Rb2Zn2AsP (P-6m2)

This crystal was derived from RbZnP (P63/mmc; itself a constructed crystal) by making a 1 + 1 superlattice of P and As (0001) planes (on the ordered crystal's own axes).

Method
VASP relaxed the cell in PBEsol, with PBE PAW potentials (P, Zn, As, Rb_sv), a 450 eV cutoff, Gaussian smearing of 0.02 eV. A copy was also relaxed with the hybrid HSE06 (VASP), the machine-learned potential PET-MAD-S 1.6+D3(BJ) and r2SCAN (GPAW).

Computing times, on virtual CPUs of a shared Intel Xeon server
Method | k-points | One run
PBEsol (VASP) | 7×7×2 | not given
r2SCAN (GPAW) | 7×7×2 | 2 min on 2 CPUs
rMS-RPBEl (VASP) | 7×7×2 | not given
HSEsol (VASP) | 5×5×2 | not given
HSE06 (VASP) | 5×5×2 | not given
PET-MAD-S 1.6+D3(BJ) | n/a | under 1 s on 1 CPU
One run is the wall time to compute the 6-atom cell from scratch, at fixed geometry with those k-points, plus any analysis of its bands, orbitals and charges, which differs between methods. Semilocal runs correct the energies, forces and stresses of HSEsol (VASP) and HSE06 (VASP) for a coarse k-mesh, and a single run's time leaves them out.

The formation energy's elemental references include orthorhombic P. The HSE06 k-mesh is coarse, which can put its gap about 0.05 eV off.

Structure
{"space_group": "P-6m2 (No. 187)", "abc_angstrom": [4.143, 4.143, 10.757], "angles": [90, 90, 120], "sites": [["As", "1d", 0.3333, 0.6667, 0.5], ["P", "1e", 0.6667, 0.3333, 0], ["Zn", "1c", 0.3333, 0.6667, 0], ["Zn", "1f", 0.6667, 0.3333, 0.5], ["Rb", "2g", 0, 0, 0.247]]}

Properties
Property | PBEsol | HSE06 | PET-MAD-S 1.6+D3(BJ) | r2SCAN
Band gap (eV) | 0.39 | 1.08 | n/a | 0.81
Formation energy (eV/atom) | −0.406 | −0.497 | −0.573 | −0.566
Volume per atom (Å³) | 26.64 | 27.78 | 26.46 | 27.13
Bulk modulus (GPa) | 37 | n/a | 39 | 38
Harmonic-mean electron mass (m_e) | 0.072 | 0.132 | n/a | 0.124
Harmonic-mean hole mass (m_e) | 0.12 | 0.18 | n/a | 0.17
Shear modulus (GPa) | 25 | n/a | 28 | 27

In PBEsol the gap is direct; the valence edge is mainly As p.

Stability
At 0 K, PBEsol finds no imaginary vibration at the zone centre.